Relaxed structures from a DFT study of Ga on As's site at the Ga core of the 30° Shockley partial in GaAs (F-43m)

They can include metastable forms and reference structures, such as a clean host or a free molecule. Learned potentials proposed many of the starting structures, and made any amorphous part.

The defect in the dipole's cell (As287Ga289, charge -1, net moment 1 μB), relaxed in r2SCAN:
576
Lattice="21.4436 -19.6645 0.9696 20.3312 19.6645 -0.8532 0 0 16.0337" pbc="T T T"
As 12.491 9.407 -0.358
Ga 28.722 10.222 -0.288
As 17.196 6.132 -0.184
As 24.152 6.118 -0.156
Ga 19.516 6.941 -0.153
Ga 26.459 6.933 -0.21
As 19.487 9.393 -0.162
As 26.426 9.386 -0.211
Ga 14.822 10.223 -0.23
Ga 21.803 10.205 -0.158
As 14.845 12.681 -0.202
Ga 17.262 3.682 -0.121
As 21.803 12.66 -0.12
Ga 17.174 13.49 -0.127
Ga 24.112 13.475 -0.149
As 24.137 15.93 -0.074
As 17.244 15.946 -0.041
Ga 19.573 16.774 -0.017
As 12.969 -0.457 0.14
Ga 15.216 0.413 0.05
Ga 31.673 -3.557 0.32
Ga 12.987 -2.917 0.286
Ga 10.728 -6.306 0.47
Ga 31.59 -5.984 0.53
As 10.757 -3.896 0.476
As 8.391 -7.008 0.596
Ga 6.098 -2.901 0.721
Ga 33.907 -2.778 0.944
As 6.139 -0.427 0.86
Ga 3.9 0.441 0.968
As 41.222 -0.426 1.103
Ga 38.93 0.408 1.166
As 4.218 2.883 1.204
As 34.224 -0.34 1.324
Ga 6.579 3.688 1.267
As 6.635 6.143 1.367
Ga 34.493 3.746 1.506
As 34.527 6.191 1.536
Ga 8.981 6.934 1.557
Ga 11.336 10.251 1.633
As 11.428 2.809 1.682
As 32.194 2.999 1.671
As 13.689 6.129 1.722
Ga 29.909 6.993 1.669
As 29.89 9.434 1.693
As 9.582 -0.622 1.764
Ga 13.744 3.675 1.796
Ga 27.685 3.672 1.837
As 27.623 6.131 1.785
Ga 16.017 6.948 1.806
Ga 22.993 6.933 1.849
As 15.999 9.403 1.786
As 22.961 9.386 1.842
Ga 18.323 10.214 1.84
Ga 25.27 10.199 1.802
As 25.261 12.651 1.835
As 30.074 -0.415 1.921
As 25.386 2.849 1.901
As 18.434 2.855 1.907
Ga 20.748 3.668 1.915
As 20.68 6.121 1.859
As 18.336 12.67 1.877
Ga 20.655 13.486 1.895
As 23.224 -0.424 2.039
Ga 25.53 0.393 1.991
As 20.708 15.942 1.98
Ga 23.022 16.773 1.96
As 16.279 -0.417 2.11
Ga 11.766 0.397 2.074
Ga 18.578 0.407 2.064
As 18.726 -16.789 2.212
Ga 21.036 -15.96 2.178
As 21.044 -3.687 2.185
Ga 16.409 -2.869 2.214
Ga 23.359 -2.876 2.181
As 21.104 -13.504 2.252
Ga 16.497 -12.668 2.313
Ga 23.423 -12.686 2.26
As 16.501 -10.218 2.335
As 23.446 -10.23 2.288
Ga 18.81 -9.405 2.29
Ga 25.772 -9.416 2.327
As 18.788 -6.953 2.271
As 25.766 -6.96 2.301
Ga 21.102 -6.139 2.253
As 14.116 -3.704 2.305
As 28.063 -3.687 2.261
Ga 14.155 -6.158 2.351
Ga 28.1 -6.147 2.353
Ga 9.555 -3.01 2.408
Ga 30.4 -2.833 2.353
Ga 32.2 0.653 2.359
As 30.451 -10.261 2.479
Ga 11.875 -9.441 2.467
As 11.86 -6.998 2.495
As 32.795 -6.96 2.528
Ga 7.232 -6.202 2.615
As 7.25 -3.757 2.67
Ga 7.493 0.415 2.747
Ga 35.121 -6.14 2.764
As 35.217 -3.68 2.849
Ga 37.553 -2.894 2.959
As 2.833 -0.426 2.978
Ga 0.547 0.418 3.039
As 37.804 -0.436 3.163
Ga 35.532 0.396 3.27
As 7.796 2.827 3.259
As 35.624 2.878 3.472
Ga 10.17 3.588 3.608
As 10.165 6.07 3.594
Ga 33.379 6.988 3.561
Ga 31.088 3.844 3.685
As 31.05 6.261 3.678
Ga 12.497 6.924 3.706
As 12.501 9.391 3.66
Ga 28.735 10.222 3.717
As 14.928 2.852 3.844
As 28.847 2.854 3.828
As 17.19 6.124 3.825
As 24.16 6.12 3.849
Ga 26.466 6.943 3.794
As 19.489 9.393 3.845
As 26.431 9.396 3.795
Ga 14.827 10.221 3.782
As 14.847 12.683 3.808
As 21.92 2.85 3.927
Ga 17.254 3.671 3.892
Ga 24.224 3.665 3.899
Ga 19.512 6.938 3.856
Ga 21.806 10.208 3.85
As 21.815 12.665 3.886
Ga 17.177 13.486 3.889
Ga 24.128 13.486 3.857
As 24.18 15.945 3.931
As 26.64 -0.432 4.037
Ga 22.066 0.398 4.033
Ga 28.933 0.365 3.956
As 17.249 15.942 3.989
Ga 19.569 16.772 4.005
As 19.769 -0.419 4.058
Ga 15.057 0.409 4.084
As 22.182 -16.784 4.175
Ga 17.584 -15.956 4.237
Ga 24.51 -15.953 4.185
As 17.577 -3.691 4.214
As 24.531 -3.696 4.21
Ga 19.88 -2.871 4.179
Ga 26.856 -2.879 4.234
As 12.732 -0.436 4.197
As 17.642 -13.498 4.301
As 24.583 -13.498 4.268
Ga 19.95 -12.681 4.265
Ga 26.916 -12.683 4.329
As 19.965 -10.225 4.292
As 26.952 -10.223 4.347
Ga 22.281 -9.41 4.288
As 15.326 -6.964 4.34
As 22.265 -6.957 4.268
Ga 17.631 -6.143 4.277
Ga 24.588 -6.149 4.288
Ga 12.939 -2.884 4.298
As 13.048 -10.24 4.438
Ga 15.348 -9.412 4.351
As 29.304 -6.933 4.398
As 31.685 -3.601 4.417
Ga 29.289 -9.404 4.454
Ga 10.669 -6.142 4.487
Ga 31.65 -6.087 4.494
As 10.636 -3.662 4.5
As 8.382 -6.994 4.604
Ga 6.168 -2.902 4.723
As 6.416 -0.439 4.818
Ga 32.264 0.647 4.845
Ga 34.068 -2.852 4.859
Ga 4.089 0.416 4.94
As 41.161 -0.426 5.137
Ga 38.874 0.413 5.212
As 4.248 2.873 5.203
As 34.388 -0.429 5.282
Ga 6.596 3.679 5.26
As 6.647 6.139 5.364
Ga 34.511 3.759 5.493
As 34.533 6.199 5.548
As 32.231 2.973 5.634
Ga 8.988 6.933 5.557
Ga 11.334 10.253 5.63
As 11.386 2.785 5.714
As 13.681 6.106 5.739
Ga 29.903 7.003 5.707
As 29.888 9.441 5.713
Ga 13.726 3.646 5.817
Ga 27.675 3.674 5.817
As 27.618 6.133 5.791
Ga 16.011 6.935 5.815
As 15.999 9.393 5.795
As 22.96 9.384 5.849
Ga 18.325 10.206 5.849
Ga 25.268 10.196 5.811
As 25.256 12.646 5.849
As 30.251 -0.357 5.933
As 25.378 2.848 5.908
As 18.439 2.855 5.912
Ga 20.751 3.668 5.92
As 20.682 6.121 5.865
Ga 22.994 6.931 5.853
As 18.344 12.661 5.885
Ga 20.662 13.483 5.901
Ga 18.595 0.406 6.035
Ga 25.494 0.392 6.031
As 20.723 15.94 5.983
Ga 23.035 16.779 5.956
As 16.303 -0.423 6.056
As 23.198 -0.426 6.064
As 18.719 -16.786 6.227
Ga 21.032 -15.956 6.191
As 21.039 -3.688 6.199
Ga 16.409 -2.874 6.205
Ga 23.354 -2.877 6.196
As 21.102 -13.5 6.262
Ga 16.503 -12.666 6.321
Ga 23.421 -12.676 6.271
As 16.502 -10.216 6.348
As 23.451 -10.22 6.296
Ga 18.811 -9.405 6.302
Ga 25.779 -9.406 6.339
As 18.786 -6.952 6.286
As 25.779 -6.948 6.309
Ga 14.159 -6.162 6.345
Ga 21.099 -6.141 6.266
As 14.117 -3.71 6.282
As 28.081 -3.663 6.275
Ga 30.412 -2.791 6.32
Ga 11.626 0.385 6.271
Ga 11.874 -9.445 6.441
As 11.863 -7.003 6.436
Ga 28.114 -6.125 6.375
As 30.453 -10.258 6.488
As 32.795 -6.939 6.555
Ga 7.226 -6.214 6.634
Ga 9.522 -3.008 6.625
As 7.224 -3.774 6.716
Ga 35.134 -6.149 6.782
As 35.183 -3.69 6.894
As 2.874 -0.418 6.919
Ga 7.35 0.436 6.948
Ga 37.531 -2.882 6.968
Ga 0.584 0.42 6.999
As 37.708 -0.419 7.209
As 9.516 -0.615 7.256
Ga 35.407 0.439 7.343
As 7.758 2.855 7.287
As 35.6 2.9 7.486
Ga 10.149 3.606 7.63
As 10.155 6.084 7.606
Ga 33.369 6.995 7.57
Ga 31.087 3.725 7.67
As 31.068 6.18 7.675
Ga 12.491 6.934 7.711
As 12.496 9.405 7.663
Ga 28.721 10.223 7.729
As 28.815 2.881 7.828
As 17.198 6.131 7.834
Ga 26.456 6.935 7.802
As 26.425 9.387 7.803
Ga 14.83 10.215 7.788
As 14.855 12.675 7.82
Ga 29.007 0.433 7.898
As 14.951 2.847 7.852
As 21.913 2.848 7.937
Ga 17.264 3.68 7.897
Ga 24.22 3.664 7.908
As 24.151 6.118 7.858
Ga 19.518 6.939 7.865
As 19.49 9.392 7.856
Ga 21.805 10.204 7.86
As 21.805 12.659 7.898
Ga 17.186 13.486 7.891
Ga 24.114 13.475 7.868
As 24.14 15.93 7.945
As 26.703 -0.414 8.02
As 17.253 15.942 7.982
Ga 19.582 16.775 8.004
As 19.723 -0.418 8.074
Ga 15.217 0.411 8.068
Ga 22.027 0.396 8.05
As 22.194 -16.784 8.176
Ga 24.521 -15.954 8.184
As 17.557 -3.687 8.224
As 24.542 -3.686 8.217
Ga 19.862 -2.869 8.187
Ga 26.868 -2.864 8.244
As 12.97 -0.458 8.157
Ga 17.578 -15.961 8.251
As 17.637 -13.502 8.312
As 24.588 -13.499 8.268
Ga 19.948 -12.683 8.276
Ga 26.923 -12.692 8.332
As 19.968 -10.226 8.3
Ga 22.285 -9.409 8.297
As 22.272 -6.954 8.275
Ga 17.617 -6.14 8.287
Ga 24.595 -6.141 8.297
Ga 12.987 -2.918 8.303
As 13.025 -10.219 8.448
As 26.953 -10.229 8.355
Ga 15.335 -9.412 8.361
As 15.31 -6.959 8.351
As 29.297 -6.936 8.416
As 31.647 -3.589 8.41
Ga 29.288 -9.408 8.466
Ga 10.728 -6.306 8.486
Ga 31.63 -6.07 8.518
As 10.757 -3.896 8.493
As 8.39 -7.008 8.612
Ga 6.101 -2.901 8.739
Ga 34.002 -2.813 8.891
As 6.141 -0.427 8.878
Ga 3.903 0.443 8.987
As 41.223 -0.425 9.121
Ga 38.929 0.407 9.186
As 4.22 2.885 9.222
As 34.164 -0.368 9.306
Ga 6.581 3.689 9.284
As 6.637 6.146 9.385
Ga 34.488 3.744 9.526
As 34.524 6.188 9.554
Ga 8.983 6.934 9.574
Ga 11.33 10.259 9.64
As 11.428 2.808 9.698
As 32.189 2.992 9.687
As 13.692 6.126 9.738
Ga 29.907 6.995 9.685
As 29.889 9.435 9.709
As 9.584 -0.622 9.782
Ga 13.746 3.672 9.813
Ga 27.676 3.683 9.85
As 27.619 6.139 9.797
Ga 16.018 6.946 9.824
As 16 9.401 9.807
Ga 25.27 10.199 9.819
As 18.435 2.855 9.925
As 25.381 2.852 9.915
Ga 20.749 3.667 9.932
As 20.681 6.12 9.877
Ga 22.994 6.932 9.866
As 22.962 9.385 9.859
Ga 18.325 10.212 9.858
As 18.337 12.667 9.899
As 25.262 12.651 9.853
Ga 20.656 13.485 9.914
As 30.042 -0.412 9.954
Ga 25.516 0.397 10.011
As 20.711 15.94 9.999
Ga 23.025 16.773 9.978
As 16.279 -0.417 10.128
As 23.214 -0.423 10.052
Ga 11.767 0.396 10.091
Ga 18.578 0.406 10.081
As 18.729 -16.792 10.23
Ga 21.039 -15.96 10.196
As 21.036 -3.688 10.198
Ga 16.409 -2.869 10.231
Ga 23.348 -2.875 10.196
As 21.105 -13.504 10.269
Ga 16.495 -12.671 10.33
Ga 23.425 -12.684 10.278
As 23.449 -10.228 10.304
Ga 18.808 -9.407 10.306
Ga 25.775 -9.413 10.348
As 18.786 -6.955 10.287
As 25.769 -6.957 10.319
Ga 21.099 -6.141 10.269
As 14.115 -3.704 10.322
As 28.052 -3.678 10.291
Ga 30.383 -2.828 10.341
As 16.499 -10.22 10.351
Ga 14.154 -6.158 10.368
Ga 28.098 -6.133 10.396
Ga 9.556 -3.01 10.425
Ga 32.167 0.651 10.398
As 30.45 -10.256 10.502
Ga 11.874 -9.439 10.484
As 11.859 -6.997 10.512
As 32.789 -6.931 10.566
Ga 7.232 -6.202 10.632
As 7.252 -3.757 10.688
Ga 35.132 -6.149 10.783
Ga 7.494 0.415 10.764
As 35.183 -3.693 10.879
Ga 37.539 -2.895 10.965
As 2.833 -0.426 10.995
Ga 0.546 0.417 11.057
As 37.784 -0.439 11.173
Ga 35.496 0.357 11.281
As 7.796 2.827 11.276
As 35.613 2.852 11.481
Ga 10.17 3.588 11.624
As 10.164 6.07 11.61
Ga 33.376 6.99 11.577
Ga 31.081 3.844 11.7
As 31.048 6.261 11.693
Ga 12.494 6.93 11.715
As 12.493 9.399 11.669
Ga 28.735 10.223 11.734
As 28.832 2.872 11.837
As 17.191 6.124 11.844
Ga 26.465 6.945 11.812
As 26.431 9.397 11.813
Ga 14.821 10.224 11.797
As 14.835 12.685 11.837
As 21.919 2.85 11.945
As 14.929 2.852 11.861
Ga 17.255 3.671 11.91
Ga 24.223 3.666 11.918
As 24.16 6.121 11.867
Ga 19.513 6.937 11.874
As 19.489 9.392 11.864
Ga 21.806 10.207 11.868
As 21.815 12.664 11.904
Ga 17.168 13.488 11.905
Ga 24.128 13.485 11.875
As 24.181 15.944 11.949
Ga 28.896 0.395 11.964
As 17.23 15.942 12
Ga 19.556 16.771 12.016
As 19.768 -0.42 12.076
As 26.617 -0.428 12.052
Ga 15.059 0.409 12.102
Ga 22.065 0.398 12.052
As 22.183 -16.785 12.193
Ga 24.51 -15.953 12.203
As 17.577 -3.691 12.231
As 24.516 -3.695 12.219
Ga 19.879 -2.872 12.197
As 12.733 -0.435 12.214
Ga 17.573 -15.968 12.252
As 17.636 -13.508 12.317
As 24.583 -13.499 12.285
Ga 19.945 -12.686 12.281
Ga 26.915 -12.682 12.348
As 19.961 -10.229 12.307
Ga 22.278 -9.413 12.304
As 22.261 -6.959 12.283
Ga 17.63 -6.143 12.294
Ga 24.583 -6.148 12.307
Ga 12.94 -2.884 12.315
Ga 26.836 -2.878 12.259
As 26.95 -10.223 12.366
Ga 15.347 -9.412 12.368
As 15.326 -6.964 12.356
As 29.3 -6.93 12.427
As 31.632 -3.568 12.419
As 13.047 -10.239 12.454
Ga 29.286 -9.399 12.479
Ga 10.669 -6.141 12.504
Ga 31.634 -6.05 12.539
As 10.637 -3.661 12.517
As 8.383 -6.993 12.621
Ga 6.168 -2.902 12.74
As 6.415 -0.439 12.835
Ga 34.019 -2.859 12.898
Ga 32.235 0.641 12.883
Ga 4.088 0.415 12.957
As 41.15 -0.428 13.149
Ga 38.86 0.408 13.229
As 4.247 2.871 13.22
As 34.362 -0.435 13.31
Ga 6.594 3.677 13.276
As 6.645 6.136 13.381
Ga 34.507 3.754 13.501
As 32.225 2.974 13.649
As 34.531 6.196 13.56
Ga 8.985 6.933 13.573
Ga 11.327 10.267 13.641
As 11.385 2.786 13.73
Ga 29.903 7.004 13.724
As 29.888 9.442 13.73
Ga 13.724 3.651 13.831
Ga 27.673 3.68 13.835
As 13.677 6.112 13.752
As 27.617 6.138 13.81
Ga 16.008 6.939 13.831
As 15.994 9.396 13.811
Ga 25.268 10.195 13.829
As 30.203 -0.357 13.901
As 18.44 2.855 13.93
As 25.377 2.851 13.927
Ga 20.753 3.668 13.939
As 20.683 6.12 13.884
Ga 22.995 6.931 13.871
As 22.96 9.384 13.867
Ga 18.321 10.209 13.864
As 25.256 12.645 13.867
As 18.338 12.665 13.901
Ga 20.657 13.484 13.916
As 20.715 15.94 13.995
Ga 23.029 16.778 13.971
As 16.304 -0.422 14.075
As 23.196 -0.426 14.084
Ga 18.596 0.406 14.054
Ga 25.491 0.394 14.053
As 18.713 -16.79 14.241
Ga 21.027 -15.959 14.206
As 21.038 -3.689 14.217
Ga 16.411 -2.874 14.224
Ga 23.353 -2.878 14.212
As 21.098 -13.503 14.278
Ga 16.501 -12.667 14.336
Ga 23.416 -12.679 14.287
As 23.446 -10.224 14.311
Ga 18.81 -9.406 14.318
As 18.786 -6.953 14.302
As 25.774 -6.951 14.324
Ga 21.099 -6.141 14.282
As 14.118 -3.709 14.3
As 28.073 -3.652 14.263
Ga 11.625 0.386 14.288
As 16.501 -10.217 14.364
Ga 25.773 -9.408 14.358
Ga 14.16 -6.162 14.362
Ga 28.104 -6.113 14.405
Ga 30.416 -2.771 14.407
As 30.449 -10.262 14.507
Ga 11.875 -9.444 14.458
As 11.864 -7.003 14.453
As 32.765 -6.936 14.594
Ga 9.522 -3.008 14.643
Ga 7.226 -6.215 14.651
As 7.225 -3.774 14.733
Ga 35.1 -6.134 14.803
As 35.144 -3.68 14.94
As 2.869 -0.419 14.933
Ga 37.497 -2.888 14.98
Ga 0.577 0.416 15.012
Ga 7.349 0.436 14.965
As 37.702 -0.423 15.226
As 9.515 -0.614 15.272
As 7.757 2.854 15.304
Ga 35.407 0.448 15.364
As 35.601 2.908 15.495
Ga 10.147 3.608 15.646
As 10.154 6.084 15.621
Ga 33.371 6.994 15.585
Ga 31.088 3.727 15.686
As 31.069 6.182 15.692
Ga 12.489 6.939 15.725
As 28.817 2.881 15.845
Ga 29.018 0.432 15.893
As 14.949 2.851 15.867
Ga 24.222 3.664 15.928
As 26.711 -0.416 16.035
As 21.915 2.848 15.957
As 19.726 -0.418 16.094
Ga 22.03 0.394 16.071
As 22.187 -16.789 16.191
Ga 24.514 -15.961 16.2
As 17.56 -3.686 16.242
As 24.544 -3.686 16.233
Ga 19.866 -2.869 16.206
Ga 26.875 -2.872 16.237
Ga 17.577 -15.957 16.266
As 17.638 -13.499 16.328
As 24.579 -13.509 16.284
Ga 19.947 -12.682 16.292
Ga 26.911 -12.704 16.348
As 19.967 -10.226 16.317
Ga 22.283 -9.409 16.314
As 22.271 -6.955 16.292
Ga 17.618 -6.14 16.304
Ga 24.594 -6.141 16.311
As 26.938 -10.248 16.37
Ga 15.336 -9.411 16.377
As 15.311 -6.959 16.368
As 29.293 -6.969 16.423
As 13.027 -10.219 16.463
Ga 29.265 -9.42 16.48
